Relaxed surfaces of TiSi2 (I4/mmm)

Miller indices refer to the conventional cell with roughly a = 3.2 Å, c = 8.1 Å. A slab's termination, or an adsorbate's site, needn't be the most stable one. Unless it was free, the lattice is the bulk crystal's, which may come from another functional.

A (110) slab (8 Si and 4 Ti atoms), relaxed in RPBE with the first 6 atoms held:
12
Lattice="4.5502 0 0 -2.2751 4.224 0 0 0 21.5254" pbc="T T F"
Ti 0 0 6.083
Si 2.275 1.491 6.179
Si 0 2.733 6.179
Ti 2.275 0 8.375
Si 0 1.468 8.375
Si 2.275 2.756 8.375
Ti 0 0 10.734
Si 2.275 1.447 10.662
Si 0 2.777 10.662
Si 0 1.532 12.881
Si 2.275 2.692 12.881
Ti 2.275 0 12.966

A (110) slab (12 Si and 6 Ti atoms), relaxed in r2SCAN with the first 6 atoms held:
18
Lattice="4.4975 0 0 -2.2487 4.1737 0 0 0 25.9488" pbc="T T F"
Ti 0 0 11.85
Si 2.249 1.449 11.85
Si 0 2.725 11.85
Ti 2.249 0 14.099
Si 0 1.449 14.099
Si 2.249 2.725 14.099
Ti 0 0 7.331
Si 2.249 1.518 7.431
Si 0 2.656 7.431
Ti 2.249 0 9.54
Si 0 1.431 9.621
Si 2.249 2.742 9.621
Si 2.249 1.432 16.328
Si 0 2.742 16.328
Ti 0 0 16.41
Si 0 1.519 18.518
Si 2.249 2.655 18.518
Ti 2.249 0 18.617

A (213) slab (36 Si and 18 Ti atoms), relaxed in r2SCAN:
54
Lattice="7.9329 0 0 3.5411 8.4046 0 0 0 26.1539" pbc="T T F"
Si 8.11 1.232 7.459
Ti 1.793 3.136 7.936
Si 4.151 7.146 7.934
Si 4.069 1.752 8.139
Si 9.863 5.739 8.184
Ti 6.186 0.08 8.575
Ti 4.142 4.47 8.67
Si 2.028 0.6 8.904
Si 7.703 4.674 8.943
Ti 5.91 6.542 9.839
Ti 8.054 2.287 9.894
Si 5.51 2.402 9.935
Si 8.535 6.709 10.028
Si 3.282 6.737 10.065
Si 2.846 2.547 10.191
Ti 4.093 0.415 11.043
Ti 9.876 4.68 10.972
Si 1.41 0.408 11.235
Si 6.763 0.384 11.164
Si 4.685 4.576 11.175
Si 7.2 4.525 11.288
Si 8.725 2.634 12.424
Si 6.559 6.775 12.429
Ti 6.016 2.591 12.457
Ti 3.879 6.838 12.493
Si 9.17 6.856 12.468
Si 3.419 2.628 12.591
Si 2.615 4.852 13.564
Ti 2.154 0.643 13.661
Si 4.797 0.624 13.686
Si 7.408 0.705 13.726
Si 5.241 4.847 13.73
Ti 7.951 4.889 13.697
Si 6.767 2.955 14.866
Si 4.623 7.073 14.919
Si 1.349 2.905 14.979
Si 7.203 7.096 14.99
Ti 9.873 7.065 15.111
Ti 4.09 2.8 15.183
Si 3.187 4.933 15.963
Si 2.751 0.743 16.09
Si 5.431 0.771 16.126
Si 8.456 5.079 16.219
Ti 8.056 0.938 16.316
Ti 5.912 5.194 16.26
Si 6.262 2.807 17.211
Si 4.004 6.88 17.251
Ti 1.891 3.01 17.484
Ti 7.78 7.401 17.579
Si 4.103 1.741 17.971
Si 9.897 5.728 18.015
Si 1.882 0.335 18.221
Ti 4.24 4.344 18.218
Si 5.856 6.249 18.695

A (103) slab (20 Si and 10 Ti atoms), relaxed in r2SCAN:
30
Lattice="6.3618 0 0 1.5926 6.3393 0 0 0 23.1643" pbc="T T F"
Ti 1.589 1.753 7.376
Ti 4.77 1.753 7.376
Si 1.591 6.012 7.482
Si 4.772 6.012 7.482
Si 3.181 3.853 7.551
Si 6.361 3.853 7.551
Si 3.179 1.37 9.478
Si 6.36 1.37 9.478
Si 1.589 3.43 9.473
Si 4.77 3.43 9.473
Ti 3.181 5.574 9.494
Ti 6.362 5.574 9.494
Si 1.587 0.956 11.546
Si 4.768 0.956 11.546
Ti 3.179 3.102 11.582
Ti 6.36 3.102 11.582
Si 1.591 5.247 11.618
Si 4.771 5.247 11.618
Ti 3.178 0.629 13.67
Ti 6.359 0.629 13.67
Si 1.589 2.773 13.692
Si 4.77 2.773 13.692
Si 3.18 4.834 13.686
Si 6.361 4.834 13.686
Si 3.178 2.35 15.613
Si 6.359 2.35 15.613
Si 1.587 0.192 15.682
Si 4.767 0.192 15.682
Ti 1.589 4.45 15.788
Ti 4.77 4.45 15.788

A (105) slab (28 Si and 14 Ti atoms), relaxed in r2SCAN:
42
Lattice="6.3618 0 0 -1.5868 8.981 0 0 0 24.6576" pbc="T T F"
Si 1.592 7.924 7.643
Si 4.773 7.924 7.643
Ti 1.589 0.86 7.892
Ti 4.77 0.86 7.892
Si -0.001 2.761 8.61
Si 3.18 2.761 8.61
Si 1.59 4.643 9.149
Si 4.771 4.643 9.149
Ti 0.001 6.741 9.27
Ti 3.182 6.741 9.27
Si 1.591 8.843 9.847
Si 4.772 8.843 9.847
Si 1.59 1.809 10.306
Si 4.771 1.809 10.306
Ti -0.001 3.828 11.002
Ti 3.18 3.828 11.002
Si 1.591 5.939 11.342
Si 4.772 5.939 11.342
Si 0.002 7.963 11.643
Si 3.183 7.963 11.643
Ti -0.001 1.063 12.329
Ti 3.179 1.063 12.329
Si 1.589 3.143 13.015
Si 4.77 3.143 13.015
Si 0 5.167 13.316
Si 3.181 5.167 13.316
Ti 1.592 7.279 13.656
Ti 4.773 7.279 13.656
Si 1.588 0.317 14.352
Si 4.769 0.317 14.352
Si 0 2.263 14.81
Si 3.181 2.263 14.81
Ti 1.59 4.366 15.387
Ti 4.771 4.366 15.387
Si 0.001 6.464 15.509
Si 3.182 6.464 15.509
Si 1.593 8.345 16.048
Si 4.773 8.345 16.048
Ti 1.589 1.266 16.766
Ti 4.77 1.266 16.766
Si -0.001 3.182 17.015
Si 3.18 3.182 17.015

A (101) slab (64 Si and 32 Ti atoms), relaxed in r2SCAN:
96
Lattice="9.482 0 0 4.2665 11.987 0 0 0 25.5577" pbc="T T F"
Si 7.123 7.321 6.998
Si 11.864 7.321 6.998
Si 4.731 11.786 7.047
Si 9.472 11.786 7.047
Si 3.66 9.355 7.127
Si 8.401 9.355 7.127
Ti 2.875 0.445 8.113
Ti 7.616 0.445 8.113
Ti 4.802 6.988 8.091
Ti 9.543 6.988 8.091
Si 5.765 4.54 8.237
Si 10.506 4.54 8.237
Ti 6.016 9.662 8.2
Ti 10.757 9.662 8.2
Si 0.926 2.092 8.506
Si 5.667 2.092 8.506
Ti 3.354 3.517 8.503
Ti 8.095 3.517 8.503
Si 2.57 6.144 9.135
Si 7.311 6.144 9.135
Si 3.587 8.979 9.442
Si 8.328 8.979 9.442
Si 4.688 11.673 9.37
Si 9.429 11.673 9.37
Si 3.951 1.869 10.32
Si 8.692 1.869 10.32
Si 6.023 8.025 10.268
Si 10.764 8.025 10.268
Si 7.096 10.983 10.294
Si 11.837 10.983 10.294
Si 4.767 5.033 10.375
Si 9.508 5.033 10.375
Ti 1.582 1.157 11.131
Ti 6.323 1.157 11.131
Ti 2.516 4.099 11.091
Ti 7.257 4.099 11.091
Ti 3.668 7.18 11.223
Ti 8.409 7.18 11.223
Ti 4.785 10.154 11.355
Ti 9.526 10.154 11.355
Si 5.008 3.215 12.188
Si 9.749 3.215 12.188
Si 6.068 6.306 12.175
Si 10.809 6.306 12.175
Si 3.95 0.279 12.277
Si 8.691 0.279 12.277
Si 7.163 9.297 12.299
Si 11.903 9.297 12.299
Si 2.751 2.409 13.189
Si 7.492 2.409 13.189
Si 3.804 5.378 13.167
Si 8.545 5.378 13.167
Si 4.9 8.369 13.292
Si 9.641 8.369 13.292
Si 5.959 11.459 13.278
Si 10.7 11.459 13.278
Ti 6.182 4.52 14.111
Ti 10.923 4.52 14.111
Ti 7.299 7.496 14.245
Ti 12.04 7.496 14.245
Ti 5.119 1.53 14.335
Ti 9.86 1.53 14.335
Ti 8.452 10.576 14.374
Ti 13.193 10.576 14.374
Si 2.75 0.818 15.145
Si 7.491 0.818 15.145
Si 6.201 9.644 15.093
Si 10.942 9.644 15.093
Si 3.871 3.691 15.172
Si 8.612 3.691 15.172
Si 4.945 6.65 15.198
Si 9.686 6.65 15.198
Si 2.64 5.695 16.024
Si 7.381 5.695 16.024
Si 1.538 3.001 16.096
Si 6.279 3.001 16.096
Si 3.659 8.532 16.333
Si 8.4 8.532 16.333
Si 1.037 0.597 16.962
Si 5.778 0.597 16.962
Ti 7.618 11.16 16.963
Ti 12.359 11.16 16.963
Si 5.207 10.135 17.233
Si 9.948 10.135 17.233
Ti 4.952 5.011 17.266
Ti 9.693 5.011 17.266
Ti 3.827 2.241 17.352
Ti 8.568 2.241 17.352
Ti 6.166 7.686 17.376
Ti 10.907 7.686 17.376
Si 2.567 5.32 18.339
Si 7.308 5.32 18.339
Si 1.496 2.887 18.419
Si 6.237 2.887 18.419
Si 3.844 7.353 18.469
Si 8.585 7.353 18.469
